Relaxed structures from a DFT study of these cases:
- a 2-atom Pd cluster on α-cristobalite SiO2(101) with 4.9 single silanols per nm²
- a single Pd adatom on α-cristobalite SiO2(101) with 4.9 single silanols per nm²
- a 3-atom Pd cluster on α-cristobalite SiO2(101) with 4.9 single silanols per nm²
- a 4-atom Pd cluster on α-cristobalite SiO2(101) with 4.9 single silanols per nm²
- a 5-atom Pd cluster on α-cristobalite SiO2(101) with 4.9 single silanols per nm²
- a 6-atom Pd cluster on α-cristobalite SiO2(101) with 4.9 single silanols per nm²

They can include metastable forms and reference structures, such as a clean host or a free molecule. Learned potentials proposed many of the starting structures, and made any amorphous part.

A slab (H16O64Pd3Si32, net moment 2 μB), relaxed in r2SCAN+rVV10 with the first 40 atoms held:
115
Lattice="12.8567 0 0 -2.0524 12.6918 0 0 0 26.8" pbc="T T F"
H 7.08 2.814 2
H 3.353 5.987 2
H -0.375 9.16 2
H 8.755 12.333 2
H 1.73 0.184 2.474
H 10.859 3.357 2.474
H 7.132 6.53 2.474
H 3.405 9.703 2.474
O 5.86 1.102 3.332
O 2.133 4.275 3.332
O 11.262 7.448 3.332
O 7.535 10.621 3.332
Si 6.589 2.542 3.355
Si 2.862 5.715 3.355
Si -0.866 8.888 3.355
Si 8.264 12.061 3.355
Si 2.254 0.294 3.843
O 9.267 0.518 3.774
Si 11.383 3.467 3.843
O 5.539 3.691 3.774
Si 7.656 6.64 3.843
O 1.812 6.864 3.774
Si 3.929 9.813 3.843
O 10.941 10.037 3.774
O 0 2.816 3.898
O 9.129 5.989 3.898
O 5.402 9.162 3.898
O 1.675 12.335 3.898
Si 5.232 0.017 4.345
O 2.383 1.84 4.29
Si 1.505 3.19 4.345
O 11.512 5.013 4.29
Si 10.634 6.363 4.345
O 7.785 8.186 4.29
Si 6.907 9.536 4.345
O 4.058 11.359 4.29
O 7.806 2.578 4.414
O 4.078 5.75 4.414
O 0.351 8.923 4.414
O 9.48 12.096 4.414
Si 1.65 8.062 4.846
Si 10.776 11.24 4.846
Si 9.112 1.721 4.854
O 10.408 2.68 4.864
Si 5.377 4.891 4.862
O 6.679 5.848 4.861
O 2.949 9.025 4.867
O -0.769 12.184 4.868
O 1.522 3.887 5.788
O 10.675 7.017 5.818
O 6.944 10.189 5.82
O 5.183 0.604 5.853
O 1.465 7.455 6.332
O 10.531 10.673 6.338
O 8.978 1.145 6.362
O 5.204 4.333 6.37
O 9.248 5.34 7.23
O 5.509 8.525 7.239
O 0.28 2.143 7.266
Si 0.94 3.624 7.262
Si 10.026 6.757 7.266
Si 6.309 9.931 7.273
Si 4.638 0.481 7.368
O -0.169 4.751 7.616
O 9.004 7.957 7.614
O 5.296 11.138 7.641
O 1.834 11.741 7.574
O 3.644 1.693 7.722
Si 11.092 10.84 7.843
Si 9.527 1.372 7.876
Si 5.713 4.537 7.902
Si 1.983 7.624 7.852
O -0.293 10.172 7.92
O 11.014 0.798 8.11
O 7.19 3.912 8.1
O 3.466 7.036 8.063
O 2.113 9.198 8.224
O 5.931 0.558 8.346
O 9.585 2.935 8.258
O 2.148 3.798 8.301
O 5.872 6.112 8.259
O -1.573 12.386 8.265
Si 12.572 1.12 8.396
Si 8.729 4.298 8.365
O 11.193 6.78 8.388
Si 4.994 7.459 8.353
O 7.477 9.952 8.391
Si 1.203 10.507 8.396
Si 5.143 12.334 8.714
O 8.517 0.548 8.844
Si -0.36 5.893 8.75
O 0.939 6.862 8.82
Si 8.791 9.081 8.76
O 10.078 10.063 8.836
Si 3.361 2.86 8.864
O 4.691 3.802 8.902
O 8.938 4.981 9.83
O 5.146 8.167 9.819
O -0.043 1.772 9.862
O 1.123 10.815 10.023
H 0.892 1.927 10.114
O 2.865 2.258 10.248
H 9.829 4.904 10.197
O -0.716 5.225 10.19
H 6.006 8.055 10.241
O 8.446 8.383 10.187
O 4.812 11.636 10.178
H 5.041 10.702 10.277
Pd 3.146 0.257 10.36
H 8.842 7.524 10.37
H -0.226 4.442 10.459
H 1.851 10.547 10.608
Pd 3.323 12.404 11.619
H 4.699 0.568 12.9
Pd 1.089 12.633 12.892

A slab (H16O64Pd3Si32), relaxed in r2SCAN+rVV10 with the first 40 atoms held:
115
Lattice="12.8567 0 0 -2.0524 12.6918 0 0 0 26.8" pbc="T T F"
H 7.08 2.814 2
H 3.353 5.987 2
H -0.375 9.16 2
H 8.755 12.333 2
H 1.73 0.184 2.474
H 10.859 3.357 2.474
H 7.132 6.53 2.474
H 3.405 9.703 2.474
O 5.86 1.102 3.332
O 2.133 4.275 3.332
O 11.262 7.448 3.332
O 7.535 10.621 3.332
Si 6.589 2.542 3.355
Si 2.862 5.715 3.355
Si -0.866 8.888 3.355
Si 8.264 12.061 3.355
Si 2.254 0.294 3.843
O 9.267 0.518 3.774
Si 11.383 3.467 3.843
O 5.539 3.691 3.774
Si 7.656 6.64 3.843
O 1.812 6.864 3.774
Si 3.929 9.813 3.843
O 10.941 10.037 3.774
O 0 2.816 3.898
O 9.129 5.989 3.898
O 5.402 9.162 3.898
O 1.675 12.335 3.898
Si 5.232 0.017 4.345
O 2.383 1.84 4.29
Si 1.505 3.19 4.345
O 11.512 5.013 4.29
Si 10.634 6.363 4.345
O 7.785 8.186 4.29
Si 6.907 9.536 4.345
O 4.058 11.359 4.29
O 7.806 2.578 4.414
O 4.078 5.75 4.414
O 0.351 8.923 4.414
O 9.48 12.096 4.414
Si 9.105 1.717 4.856
O 10.407 2.674 4.865
Si 5.376 4.891 4.853
O 6.681 5.842 4.865
Si 1.645 8.064 4.85
O 2.951 9.016 4.864
Si 10.781 11.239 4.851
O -0.775 12.196 4.863
O 5.252 0.646 5.834
O 1.536 3.833 5.824
O 10.642 7.024 5.817
O 6.977 10.18 5.82
O 1.393 7.484 6.335
O 8.912 1.147 6.357
O 5.182 4.304 6.35
O 10.604 10.669 6.352
O 0.1 2.17 7.249
O 9.25 5.332 7.236
O 5.413 8.577 7.163
Si 6.273 9.94 7.248
Si 4.617 0.417 7.296
Si 0.876 3.59 7.269
Si 10.005 6.767 7.271
O 1.747 11.711 7.293
O 5.294 11.186 7.549
O 3.644 1.663 7.645
O -0.147 4.788 7.613
O 8.964 7.939 7.653
Si 9.396 1.343 7.892
Si 5.683 4.604 7.862
Si 1.925 7.676 7.852
Si 11.081 10.882 7.886
O 3.393 7.031 7.982
O 10.878 0.75 8.117
O 7.141 3.964 8.111
O 5.8 6.186 8.126
O -0.312 10.261 8.143
O 2.064 9.243 8.223
O 9.504 2.912 8.267
Si 8.694 4.296 8.349
Si 4.902 7.527 8.295
O -1.652 12.447 8.267
O 5.782 0.424 8.418
Si 12.421 1.129 8.377
O 2.045 3.621 8.392
O 11.18 6.798 8.374
O 7.411 9.905 8.403
Si 1.24 10.622 8.394
Si 3.378 2.795 8.767
Si -0.376 5.919 8.752
O 0.907 6.898 8.844
Si 8.759 9.089 8.768
O 10.005 10.12 8.822
Si 5.052 12.238 8.753
O 8.363 0.562 8.86
O 4.64 3.834 8.867
O 5.045 8.332 9.692
O -0.236 1.814 9.843
O 8.907 4.971 9.829
O 1.465 11.243 9.88
H 9.817 5.087 10.146
H 4.973 10.49 10.144
O 4.744 11.432 10.13
H 0.647 1.741 10.225
O 3.063 2.141 10.221
O -0.771 5.207 10.163
O 8.619 8.319 10.206
H 2.366 11.187 10.226
H -0.4 4.339 10.351
H 3.565 1.368 10.495
H 5.219 7.783 10.517
Pd 5.087 5.05 10.92
Pd 7.326 6.229 10.889
H 8.423 8.844 10.987
Pd 5.578 6.872 12.485

A slab (H16O64Pd3Si32), relaxed in r2SCAN+rVV10 with the first 40 atoms held:
115
Lattice="12.8567 0 0 -2.0524 12.6918 0 0 0 26.8" pbc="T T F"
H 7.08 2.814 2
H 3.353 5.987 2
H -0.375 9.16 2
H 8.755 12.333 2
H 1.73 0.184 2.474
H 10.859 3.357 2.474
H 7.132 6.53 2.474
H 3.405 9.703 2.474
O 5.86 1.102 3.332
O 2.133 4.275 3.332
O 11.262 7.448 3.332
O 7.535 10.621 3.332
Si 6.589 2.542 3.355
Si 2.862 5.715 3.355
Si -0.866 8.888 3.355
Si 8.264 12.061 3.355
Si 2.254 0.294 3.843
O 9.267 0.518 3.774
Si 11.383 3.467 3.843
O 5.539 3.691 3.774
Si 7.656 6.64 3.843
O 1.812 6.864 3.774
Si 3.929 9.813 3.843
O 10.941 10.037 3.774
O 0 2.816 3.898
O 9.129 5.989 3.898
O 5.402 9.162 3.898
O 1.675 12.335 3.898
Si 5.232 0.017 4.345
O 2.383 1.84 4.29
Si 1.505 3.19 4.345
O 11.512 5.013 4.29
Si 10.634 6.363 4.345
O 7.785 8.186 4.29
Si 6.907 9.536 4.345
O 4.058 11.359 4.29
O 7.806 2.578 4.414
O 4.078 5.75 4.414
O 0.351 8.923 4.414
O 9.48 12.096 4.414
Si 5.378 4.891 4.845
Si 9.105 1.717 4.85
O 10.406 2.676 4.864
O 6.68 5.845 4.865
Si 1.648 8.064 4.853
O 2.951 9.018 4.863
Si 10.781 11.238 4.852
O -0.775 12.197 4.862
O 5.247 0.656 5.83
O 1.534 3.839 5.822
O 10.627 7.018 5.82
O 6.944 10.181 5.82
O 8.915 1.133 6.344
O 5.201 4.28 6.335
O 1.435 7.477 6.342
O 10.609 10.668 6.351
O 0.07 2.205 7.25
Si 4.612 0.439 7.294
Si 0.859 3.615 7.264
O 9.206 5.41 7.312
Si 9.988 6.833 7.287
O 5.406 8.62 7.254
Si 6.271 9.985 7.27
O 1.764 11.724 7.304
O 3.623 1.678 7.635
O -0.148 4.829 7.597
O 8.98 8.038 7.637
O 5.295 11.238 7.568
Si 5.707 4.59 7.838
Si 9.416 1.361 7.867
Si 1.952 7.684 7.865
Si -1.759 10.896 7.88
O 10.885 0.743 8.1
O 7.152 3.935 8.13
O 5.834 6.171 8.083
O 3.418 7.04 8.05
O -0.294 10.27 8.125
O 9.549 2.941 8.186
O 2.086 9.254 8.216
O -1.621 12.471 8.226
Si 4.945 7.504 8.336
O 5.778 0.482 8.415
Si 12.425 1.133 8.364
O 2.026 3.634 8.391
Si 8.702 4.294 8.362
O 11.184 6.848 8.371
O 7.421 9.982 8.402
Si 1.254 10.628 8.395
Si -0.382 5.957 8.742
Si 3.363 2.811 8.754
O 4.628 3.852 8.833
O 0.917 6.914 8.847
Si 8.765 9.162 8.801
O 10.031 10.166 8.84
Si 5.054 12.309 8.756
O 8.367 0.63 8.855
O -0.242 1.797 9.84
O 5.191 8.18 9.786
O 8.927 4.851 9.895
O 1.465 11.23 9.888
O -0.792 5.234 10.145
O 3.077 2.196 10.229
H 9.846 5.002 10.173
H 2.366 11.195 10.234
O 4.721 11.557 10.158
H 0.611 1.655 10.266
O 8.633 8.515 10.273
H 5.171 10.725 10.342
H -0.356 4.407 10.373
H 7.812 8.047 10.499
H 3.688 1.549 10.591
H 5.258 7.563 10.561
Pd 4.957 4.969 10.847
Pd 7.329 5.729 11.2
Pd 5.543 6.491 12.659

A slab (H16O64Pd3Si32), relaxed in r2SCAN+rVV10 with the first 40 atoms held:
115
Lattice="12.8567 0 0 -2.0524 12.6918 0 0 0 26.8" pbc="T T F"
H 7.08 2.814 2
H 3.353 5.987 2
H -0.375 9.16 2
H 8.755 12.333 2
H 1.73 0.184 2.474
H 10.859 3.357 2.474
H 7.132 6.53 2.474
H 3.405 9.703 2.474
O 5.86 1.102 3.332
O 2.133 4.275 3.332
O 11.262 7.448 3.332
O 7.535 10.621 3.332
Si 6.589 2.542 3.355
Si 2.862 5.715 3.355
Si -0.866 8.888 3.355
Si 8.264 12.061 3.355
Si 2.254 0.294 3.843
O 9.267 0.518 3.774
Si 11.383 3.467 3.843
O 5.539 3.691 3.774
Si 7.656 6.64 3.843
O 1.812 6.864 3.774
Si 3.929 9.813 3.843
O 10.941 10.037 3.774
O 0 2.816 3.898
O 9.129 5.989 3.898
O 5.402 9.162 3.898
O 1.675 12.335 3.898
Si 5.232 0.017 4.345
O 2.383 1.84 4.29
Si 1.505 3.19 4.345
O 11.512 5.013 4.29
Si 10.634 6.363 4.345
O 7.785 8.186 4.29
Si 6.907 9.536 4.345
O 4.058 11.359 4.29
O 7.806 2.578 4.414
O 4.078 5.75 4.414
O 0.351 8.923 4.414
O 9.48 12.096 4.414
Si 5.374 4.89 4.847
Si 1.652 8.064 4.846
Si 9.106 1.721 4.854
O 10.407 2.679 4.862
O 6.679 5.844 4.866
O 2.953 9.019 4.864
Si 10.777 11.238 4.854
O -0.776 12.191 4.862
O 5.28 0.662 5.819
O 1.529 3.835 5.826
O 10.668 6.99 5.831
O 6.905 10.188 5.822
O 5.142 4.303 6.332
O 1.482 7.451 6.334
O 10.565 10.663 6.348
O 8.937 1.164 6.36
O 1.698 11.771 7.238
Si 4.61 0.447 7.267
O 0.104 2.193 7.279
Si 0.898 3.602 7.288
O 9.208 5.382 7.3
Si 10.022 6.78 7.29
O 5.519 8.545 7.304
Si 6.277 9.981 7.29
O 3.624 1.689 7.571
O -0.097 4.829 7.645
O 9.02 8.001 7.613
O 5.254 11.169 7.653
Si 5.678 4.499 7.844
Si 1.994 7.753 7.838
Si 9.421 1.372 7.893
Si 11.09 10.863 7.87
O 7.146 3.853 7.995
O -0.301 10.216 8.041
O 10.896 0.765 8.129
O 3.444 7.101 8.118
O 2.117 9.333 8.09
O 5.832 6.072 8.191
O -1.636 12.431 8.236
O 9.534 2.939 8.292
Si 1.228 10.668 8.329
O 5.76 0.44 8.399
Si 12.446 1.118 8.388
O 2.065 3.633 8.408
Si 8.658 4.29 8.357
O 11.196 6.798 8.406
Si 4.998 7.437 8.355
O 7.474 10.005 8.374
O 8.367 0.611 8.842
Si 3.384 2.762 8.756
Si -0.332 5.958 8.775
O 0.925 7.015 8.834
Si 8.771 9.127 8.752
Si 5.043 12.304 8.807
O 4.653 3.765 8.856
O 10.059 10.097 8.858
O 8.776 5.01 9.815
O 1.466 11.356 9.775
O -0.19 1.76 9.868
O 5.232 7.998 9.886
H 0.709 1.701 10.218
O 3.046 2.006 10.155
H 6.153 8.142 10.162
O 8.368 8.402 10.157
H 3.459 1.149 10.313
O -0.517 5.344 10.257
O 4.91 11.676 10.286
H -0.22 4.446 10.43
H 8.823 7.583 10.381
H 4.101 11.183 10.511
H 8.869 4.451 10.589
H 1.553 10.745 10.554
Pd 1.286 8.104 10.865
Pd 3.649 8.908 11.182
Pd 1.851 9.688 12.628

A slab (H16O64Pd3Si32, net moment 2 μB), relaxed in r2SCAN+rVV10 with the first 40 atoms held:
115
Lattice="12.8567 0 0 -2.0524 12.6918 0 0 0 26.8" pbc="T T F"
H 7.08 2.814 2
H 3.353 5.987 2
H -0.375 9.16 2
H 8.755 12.333 2
H 1.73 0.184 2.474
H 10.859 3.357 2.474
H 7.132 6.53 2.474
H 3.405 9.703 2.474
O 5.86 1.102 3.332
O 2.133 4.275 3.332
O 11.262 7.448 3.332
O 7.535 10.621 3.332
Si 6.589 2.542 3.355
Si 2.862 5.715 3.355
Si -0.866 8.888 3.355
Si 8.264 12.061 3.355
Si 2.254 0.294 3.843
O 9.267 0.518 3.774
Si 11.383 3.467 3.843
O 5.539 3.691 3.774
Si 7.656 6.64 3.843
O 1.812 6.864 3.774
Si 3.929 9.813 3.843
O 10.941 10.037 3.774
O 0 2.816 3.898
O 9.129 5.989 3.898
O 5.402 9.162 3.898
O 1.675 12.335 3.898
Si 5.232 0.017 4.345
O 2.383 1.84 4.29
Si 1.505 3.19 4.345
O 11.512 5.013 4.29
Si 10.634 6.363 4.345
O 7.785 8.186 4.29
Si 6.907 9.536 4.345
O 4.058 11.359 4.29
O 7.806 2.578 4.414
O 4.078 5.75 4.414
O 0.351 8.923 4.414
O 9.48 12.096 4.414
Si 1.65 8.062 4.846
Si 10.776 11.24 4.847
Si 9.112 1.721 4.855
O 10.408 2.681 4.864
Si 5.377 4.892 4.863
O 6.679 5.849 4.861
O 2.949 9.026 4.867
O -0.769 12.184 4.867
O 1.522 3.887 5.788
O 10.674 7.018 5.817
O 6.946 10.187 5.819
O 5.182 0.6 5.855
O 1.465 7.454 6.331
O 10.532 10.675 6.339
O 8.98 1.151 6.365
O 5.205 4.338 6.373
O 9.236 5.347 7.226
O 5.49 8.533 7.23
O 0.265 2.149 7.262
Si 0.931 3.628 7.258
Si 10.018 6.762 7.262
Si 6.298 9.934 7.267
Si 4.628 0.483 7.368
O -0.175 4.76 7.606
O 8.996 7.964 7.604
O 5.291 11.149 7.623
O 1.807 11.752 7.573
O 3.644 1.704 7.716
Si 11.078 10.847 7.85
Si 9.517 1.382 7.882
Si 5.703 4.548 7.907
Si 1.972 7.631 7.855
O -0.309 10.178 7.943
O 11.003 0.814 8.128
O 7.179 3.928 8.116
O 3.454 7.046 8.079
O 2.1 9.206 8.218
O 9.571 2.945 8.262
O 2.135 3.798 8.303
O 5.86 6.125 8.26
O -1.588 12.394 8.266
O 5.914 0.548 8.355
Si 12.564 1.131 8.4
Si 8.72 4.312 8.369
O 11.182 6.783 8.386
Si 4.983 7.472 8.353
O 7.459 9.949 8.393
Si 1.19 10.515 8.401
Si -0.37 5.896 8.745
Si 5.136 12.331 8.711
O 8.501 0.556 8.842
O 0.925 6.869 8.82
Si 8.777 9.081 8.756
O 10.056 10.072 8.837
Si 3.353 2.864 8.862
O 4.676 3.815 8.904
O 8.941 5.006 9.828
O 5.147 8.192 9.813
O -0.031 1.791 9.858
O 1.139 10.821 10.03
H 0.908 1.937 10.103
O 2.853 2.255 10.241
H 9.837 4.936 10.185
O -0.729 5.215 10.179
H 6.016 8.09 10.225
O 8.434 8.367 10.177
H 5.031 10.669 10.241
O 4.825 11.611 10.169
H 8.795 7.486 10.329
Pd 3.176 0.26 10.393
H -0.258 4.414 10.429
H 1.852 10.501 10.603
Pd 3.356 12.359 11.633
H 4.724 0.508 12.92
Pd 1.127 12.554 12.924

A slab (H16O64Pd3Si32), relaxed in PBEsol with the first 40 atoms held:
115
Lattice="12.8567 0 0 -2.0524 12.6918 0 0 0 26.8" pbc="T T F"
H 7.08 2.814 2
H 3.353 5.987 2
H -0.375 9.16 2
H 8.755 12.333 2
H 1.73 0.184 2.474
H 10.859 3.357 2.474
H 7.132 6.53 2.474
H 3.405 9.703 2.474
O 5.86 1.102 3.332
O 2.133 4.275 3.332
O 11.262 7.448 3.332
O 7.535 10.621 3.332
Si 6.589 2.542 3.355
Si 2.862 5.715 3.355
Si -0.866 8.888 3.355
Si 8.264 12.061 3.355
Si 2.254 0.294 3.843
O 9.267 0.518 3.774
Si 11.383 3.467 3.843
O 5.539 3.691 3.774
Si 7.656 6.64 3.843
O 1.812 6.864 3.774
Si 3.929 9.813 3.843
O 10.941 10.037 3.774
O 0 2.816 3.898
O 9.129 5.989 3.898
O 5.402 9.162 3.898
O 1.675 12.335 3.898
Si 5.232 0.017 4.345
O 2.383 1.84 4.29
Si 1.505 3.19 4.345
O 11.512 5.013 4.29
Si 10.634 6.363 4.345
O 7.785 8.186 4.29
Si 6.907 9.536 4.345
O 4.058 11.359 4.29
O 7.806 2.578 4.414
O 4.078 5.75 4.414
O 0.351 8.923 4.414
O 9.48 12.096 4.414
Si 9.107 1.715 4.867
O 10.411 2.677 4.881
Si 5.379 4.889 4.865
O 6.687 5.844 4.881
Si 1.648 8.062 4.867
O 2.956 9.018 4.879
Si 10.785 11.239 4.868
O -0.769 12.2 4.877
O 5.249 0.653 5.838
O 1.536 3.844 5.827
O 10.612 7.011 5.833
O 6.955 10.174 5.83
O 8.916 1.139 6.375
O 5.192 4.302 6.376
O 1.408 7.487 6.366
O 10.625 10.693 6.388
O 0.047 2.204 7.247
O 5.347 8.628 7.242
Si 4.598 0.439 7.302
Si 0.842 3.62 7.266
O 9.17 5.414 7.348
Si 9.96 6.84 7.304
Si 6.246 9.979 7.269
O 1.728 11.728 7.314
O 5.272 11.251 7.531
O 3.618 1.7 7.622
O -0.181 4.833 7.582
O 8.953 8.054 7.648
Si 9.38 1.365 7.92
Si 5.665 4.627 7.899
Si 1.902 7.688 7.906
Si 11.07 10.932 7.939
O 5.801 6.217 8.132
O 3.371 7.039 8.098
O 10.859 0.774 8.197
O 7.107 3.964 8.221
O -0.323 10.311 8.249
O 9.495 2.947 8.257
O 2.039 9.259 8.276
O -1.647 12.508 8.307
O 5.756 0.484 8.44
Si 12.406 1.182 8.419
O 2.002 3.654 8.409
Si 8.667 4.318 8.429
O 11.155 6.865 8.399
Si 4.89 7.55 8.376
O 7.371 9.976 8.434
Si 1.241 10.661 8.459
Si 3.329 2.801 8.773
Si -0.427 5.935 8.757
Si 8.728 9.164 8.835
Si 5.021 12.276 8.764
O 8.336 0.603 8.905
O 4.585 3.869 8.906
O 0.873 6.898 8.896
O 9.981 10.196 8.877
O 5.102 8.299 9.804
O -0.219 1.914 9.87
O 1.55 11.302 9.93
O 8.948 4.877 9.963
O 11.978 5.155 10.132
O 4.654 11.451 10.128
H 0.696 1.854 10.215
O 2.99 2.109 10.213
H -0.547 4.241 10.245
H 9.896 5.033 10.197
H 4.981 10.527 10.185
H 2.495 11.269 10.194
O 8.614 8.519 10.314
H 3.44 1.274 10.433
H 7.822 7.963 10.536
H 5.25 7.695 10.616
Pd 5.036 5.079 10.812
Pd 7.407 5.809 11.193
Pd 5.598 6.708 12.52

A slab (H16O64Pd3Si32), relaxed in rev-vdW-DF2 with the first 40 atoms held:
115
Lattice="12.8567 0 0 -2.0524 12.6918 0 0 0 26.8" pbc="T T F"
H 7.08 2.814 2
H 3.353 5.987 2
H -0.375 9.16 2
H 8.755 12.333 2
H 1.73 0.184 2.474
H 10.859 3.357 2.474
H 7.132 6.53 2.474
H 3.405 9.703 2.474
O 5.86 1.102 3.332
O 2.133 4.275 3.332
O 11.262 7.448 3.332
O 7.535 10.621 3.332
Si 6.589 2.542 3.355
Si 2.862 5.715 3.355
Si -0.866 8.888 3.355
Si 8.264 12.061 3.355
Si 2.254 0.294 3.843
O 9.267 0.518 3.774
Si 11.383 3.467 3.843
O 5.539 3.691 3.774
Si 7.656 6.64 3.843
O 1.812 6.864 3.774
Si 3.929 9.813 3.843
O 10.941 10.037 3.774
O 0 2.816 3.898
O 9.129 5.989 3.898
O 5.402 9.162 3.898
O 1.675 12.335 3.898
Si 5.232 0.017 4.345
O 2.383 1.84 4.29
Si 1.505 3.19 4.345
O 11.512 5.013 4.29
Si 10.634 6.363 4.345
O 7.785 8.186 4.29
Si 6.907 9.536 4.345
O 4.058 11.359 4.29
O 7.806 2.578 4.414
O 4.078 5.75 4.414
O 0.351 8.923 4.414
O 9.48 12.096 4.414
Si 9.105 1.713 4.875
O 10.415 2.675 4.892
Si 5.376 4.886 4.873
O 6.689 5.842 4.891
Si 1.646 8.06 4.87
O 2.958 9.017 4.89
Si 10.782 11.236 4.87
O -0.766 12.197 4.89
O 5.256 0.653 5.844
O 1.538 3.841 5.833
O 10.639 7.03 5.829
O 6.983 10.185 5.831
O 8.902 1.133 6.383
O 5.17 4.293 6.38
O 1.383 7.472 6.362
O 10.595 10.659 6.379
O 5.424 8.556 7.185
Si 4.616 0.415 7.314
O 0.105 2.154 7.266
Si 0.873 3.591 7.285
O 9.257 5.315 7.263
Si 10.001 6.768 7.294
Si 6.274 9.938 7.266
O 1.759 11.69 7.312
O -0.173 4.783 7.628
O 5.272 11.181 7.561
O 3.618 1.657 7.66
O 8.941 7.935 7.683
Si 9.407 1.318 7.926
Si 5.692 4.58 7.9
Si 1.937 7.651 7.886
Si 11.095 10.866 7.918
O 3.407 6.981 8.001
O 10.892 0.699 8.137
O 7.152 3.912 8.137
O 5.837 6.166 8.183
O -0.296 10.215 8.162
O 9.544 2.892 8.313
Si 4.915 7.507 8.334
O 2.104 9.222 8.271
O -1.606 12.436 8.313
Si 12.435 1.112 8.412
O 2.042 3.643 8.422
Si 8.707 4.274 8.39
O 11.182 6.823 8.407
O 7.408 9.927 8.442
Si 1.257 10.601 8.431
O 5.781 0.445 8.452
Si 3.364 2.783 8.804
Si -0.387 5.911 8.79
Si 8.754 9.088 8.816
Si 5.041 12.226 8.789
O 8.373 0.539 8.914
O 4.649 3.809 8.927
O 0.918 6.874 8.898
O 10.016 10.113 8.873
O 5.036 8.328 9.737
O -0.24 1.814 9.887
O 8.91 4.951 9.883
O 1.47 11.236 9.926
H 9.832 5.064 10.201
O -0.813 5.185 10.2
H 4.929 10.447 10.165
O 4.706 11.403 10.164
H 0.652 1.74 10.277
O 3.013 2.115 10.258
O 8.607 8.324 10.268
H 2.381 11.18 10.276
H -0.455 4.297 10.376
H 3.507 1.323 10.53
H 5.189 7.774 10.577
Pd 5.097 4.991 11.024
Pd 7.341 6.166 11.002
H 8.372 8.863 11.041
Pd 5.554 6.871 12.545

A slab (H16O64Pd3Si32), relaxed in PBEsol with the first 40 atoms held:
115
Lattice="12.8567 0 0 -2.0524 12.6918 0 0 0 26.8" pbc="T T F"
H 7.08 2.814 2
H 3.353 5.987 2
H -0.375 9.16 2
H 8.755 12.333 2
H 1.73 0.184 2.474
H 10.859 3.357 2.474
H 7.132 6.53 2.474
H 3.405 9.703 2.474
O 5.86 1.102 3.332
O 2.133 4.275 3.332
O 11.262 7.448 3.332
O 7.535 10.621 3.332
Si 6.589 2.542 3.355
Si 2.862 5.715 3.355
Si -0.866 8.888 3.355
Si 8.264 12.061 3.355
Si 2.254 0.294 3.843
O 9.267 0.518 3.774
Si 11.383 3.467 3.843
O 5.539 3.691 3.774
Si 7.656 6.64 3.843
O 1.812 6.864 3.774
Si 3.929 9.813 3.843
O 10.941 10.037 3.774
O 0 2.816 3.898
O 9.129 5.989 3.898
O 5.402 9.162 3.898
O 1.675 12.335 3.898
Si 5.232 0.017 4.345
O 2.383 1.84 4.29
Si 1.505 3.19 4.345
O 11.512 5.013 4.29
Si 10.634 6.363 4.345
O 7.785 8.186 4.29
Si 6.907 9.536 4.345
O 4.058 11.359 4.29
O 7.806 2.578 4.414
O 4.078 5.75 4.414
O 0.351 8.923 4.414
O 9.48 12.096 4.414
Si 9.108 1.716 4.866
O 10.412 2.677 4.881
Si 5.38 4.889 4.862
O 6.687 5.845 4.882
Si 1.649 8.062 4.867
O 2.957 9.018 4.879
Si 10.785 11.239 4.868
O -0.768 12.2 4.877
O 5.25 0.654 5.84
O 1.54 3.845 5.827
O 10.621 7.018 5.829
O 6.952 10.169 5.834
O 8.919 1.139 6.373
O 5.198 4.294 6.369
O 1.423 7.482 6.367
O 10.628 10.692 6.387
Si 4.611 0.442 7.31
O 0.065 2.204 7.255
Si 0.855 3.621 7.27
O 9.187 5.417 7.339
Si 9.973 6.845 7.301
O 5.359 8.636 7.277
Si 6.262 9.983 7.284
O 1.747 11.729 7.329
O 3.629 1.7 7.641
O -0.168 4.833 7.59
O 8.965 8.057 7.648
O 5.295 11.259 7.551
Si 9.399 1.369 7.912
Si 5.69 4.621 7.886
Si 1.924 7.684 7.905
Si -1.768 10.927 7.935
O 5.828 6.21 8.114
O 3.392 7.033 8.104
O 10.875 0.764 8.178
O 9.53 2.953 8.241
O 7.132 3.952 8.198
O -0.305 10.301 8.233
O 2.064 9.255 8.271
O -1.626 12.503 8.304
O 5.772 0.494 8.444
Si 12.419 1.173 8.417
O 2.019 3.66 8.41
Si 8.688 4.316 8.415
O 11.171 6.871 8.393
Si 4.915 7.534 8.392
O 7.396 9.982 8.441
Si 1.257 10.651 8.461
Si 3.347 2.815 8.78
Si -0.412 5.942 8.757
Si 8.751 9.164 8.839
Si 5.042 12.295 8.774
O 8.354 0.625 8.908
O 4.61 3.876 8.899
O 0.892 6.899 8.895
O 10.005 10.193 8.881
O 5.148 8.239 9.837
O -0.222 1.896 9.874
O 1.546 11.271 9.943
O 8.963 4.874 9.951
O 11.987 5.175 10.138
H 0.68 1.816 10.243
O 3.012 2.163 10.239
H 9.911 5.03 10.185
H 2.489 11.25 10.213
O 4.677 11.494 10.152
H -0.523 4.271 10.269
O 8.645 8.514 10.315
H 5.058 10.599 10.26
H 3.526 1.39 10.527
H 7.869 7.936 10.527
H 5.283 7.615 10.632
Pd 5.049 5.046 10.821
Pd 7.421 5.752 11.22
Pd 5.619 6.618 12.576
